Relaxed point defects in Cu2InGaTe2Se2 (C2)

Each is one defect in a periodic cell, named by the atoms that it adds and removes. Nearby atoms may have rearranged, and its site needn't be the most stable one. Unless it was free, the lattice is the bulk crystal's, which may come from another functional.

One interstitial Cd atom (CdCu12Ga6In6Se12Te12, charge +2), relaxed in r2SCAN+rVV10:
49
Lattice="4.1806 -5.8718 8.353 4.1806 5.8718 8.353 -8.3229 0 8.346" pbc="T T T"
In 0.032 0.084 4.124
Ga 2.084 -2.729 6.255
Se 0.015 -1.377 6.312
Cu 2.056 3.175 6.262
Cu -0.011 0.001 8.268
Te 1.944 1.644 8.292
Cu 4.166 -5.848 8.357
Te 2.263 -4.185 8.409
In 4.145 -0.018 8.365
In -4.144 0.1 8.43
Te -1.892 1.684 8.451
Se 0.007 -1.521 10.123
Se 4.177 4.494 10.298
Ga 2.114 3.158 10.408
Ga -2.124 -2.731 10.499
Cu 2.127 -2.68 10.455
Cu -2.049 3.231 10.479
Se -4.132 -1.355 10.611
Se 4.207 -1.415 10.578
Se 0.054 4.469 10.587
In 0.055 -0.157 12.252
Te 1.947 -4.203 12.483
Cu 4.237 -0.062 12.549
Te 2.288 1.583 12.519
Te -2.181 1.692 12.528
Te 6.075 1.696 12.458
Cu 0.044 5.854 12.531
Te -1.893 -4.229 12.602
Cu -4.102 0.012 12.587
Te -6.029 1.667 12.576
Se -4.149 -1.41 14.505
Se 4.185 -1.427 14.501
Ga 2.125 -2.759 14.637
Cu -2.084 -2.666 14.608
Se 0.023 -1.41 14.647
Cd 0.042 1.637 14.591
Cu 2.185 3.175 14.617
Se -0.047 4.536 14.55
Ga -2.29 3.334 14.681
Se -4.309 4.603 14.695
Te -2.223 -4.198 16.635
Cu -0.022 0.006 16.679
In 4.301 -0.043 16.704
Te 2.057 1.613 16.737
Te -1.998 1.749 16.82
Se 0.035 -1.4 18.635
Ga -2.044 -2.742 18.785
Cu -2.044 3.305 18.852
In 0.002 0.111 20.788

One interstitial Cd atom (CdCu12Ga6In6Se12Te12), loosely relaxed in r2SCAN+rVV10:
49
Lattice="4.1806 -5.8718 8.353 4.1806 5.8718 8.353 -8.3229 0 8.346" pbc="T T T"
In 0.003 0.086 4.096
Se -0.079 -1.378 6.24
Cu 2.067 3.233 6.245
Ga 2.031 -2.664 6.279
Cu 0.02 0.134 8.115
Te 1.956 1.726 8.292
Te 2.314 -4.204 8.389
Cu -8.314 -0.003 8.36
In -4.138 0.096 8.38
In 4.165 0.061 8.416
Te -1.881 1.685 8.542
Se 0.016 -1.764 9.519
Se 4.166 4.486 10.294
Cu 2.106 -2.659 10.441
Ga -2.072 -2.642 10.406
Ga 2.069 3.19 10.463
Se 4.216 -1.387 10.612
Se -4.131 -1.316 10.603
Cu -1.996 3.243 10.579
Se 0.045 4.566 10.614
In 0.323 -0.977 12.091
Te 2.264 1.59 12.483
Te 6.097 1.717 12.497
Cu 0.04 -5.797 12.587
Te -1.872 -4.091 12.595
Te 1.964 -4.106 12.552
Cu 4.232 -0.02 12.585
Cu -4.048 0.054 12.6
Te -2.055 1.633 12.573
Te -6.04 1.651 12.611
Cd 0.086 1.024 14.358
Se -4.184 -1.352 14.549
Se -0.016 4.516 14.533
Se 4.172 -1.376 14.559
Cu 2.004 3.092 14.56
Ga -2.194 3.25 14.599
Cu -2.159 -2.668 14.687
Ga 2.085 -2.693 14.784
Se -4.224 4.562 14.751
Se -0.038 -1.555 15.184
Te -2.233 -4.212 16.709
In 4.234 0.085 16.731
Te 1.913 1.603 16.706
Te -1.968 1.775 16.826
Cu -0.066 0.043 16.974
Ga -2.027 -2.724 18.851
Se 0.06 -1.415 18.872
Cu -2.038 3.311 18.871
In 0.049 0.168 20.944

One interstitial Cd atom (CdCu12Ga6In6Se12Te12, charge +1, atomic moments summing to 0.7 μB), relaxed in r2SCAN+rVV10:
49
Lattice="4.1806 -5.8718 8.353 4.1806 5.8718 8.353 -8.3229 0 8.346" pbc="T T T"
In 0.014 0.097 4.101
Cu -4.135 0.027 4.214
Se -0.025 -1.398 6.25
Ga 2.081 -2.701 6.263
Cu 2.034 3.191 6.257
Cu -0.015 0.054 8.15
Te 1.947 1.662 8.287
Cu 4.191 -5.849 8.377
Te 2.304 -4.182 8.408
In 4.173 0.025 8.389
In -4.121 0.092 8.406
Te -1.884 1.701 8.495
Se 0.018 -1.661 9.799
Se 4.171 4.484 10.297
Ga -2.101 -2.723 10.432
Ga 2.093 3.156 10.432
Cu 2.136 -2.666 10.464
Cu -2.019 3.257 10.528
Se 4.219 -1.392 10.598
Se -4.112 -1.339 10.609
Se 0.063 4.519 10.603
In 0.033 -0.438 12.111
Te 1.95 -4.147 12.521
Te 2.242 1.559 12.494
Te 6.086 1.714 12.472
Te -1.888 -4.175 12.594
Cu -4.056 0.037 12.588
Cu 4.23 -0.024 12.567
Te -6.026 1.658 12.588
Te -2.134 1.714 12.571
Se -4.151 -1.376 14.523
Se 4.177 -1.395 14.526
Cd 0.022 1.434 14.482
Se -0.026 4.523 14.548
Cu -2.111 -2.67 14.647
Cu 2.103 3.131 14.585
Ga -2.288 3.347 14.646
Ga 2.108 -2.72 14.706
Se -4.326 4.616 14.731
Se 0.006 -1.447 14.8
Te -2.206 -4.205 16.669
In 4.299 0.016 16.718
Te 1.999 1.579 16.703
Cu -0.045 -0.001 16.76
Te -1.976 1.778 16.814
Se 0.045 -1.402 18.715
Ga -2.033 -2.729 18.815
Cu -2.028 3.319 18.862
In 0.011 0.127 20.846
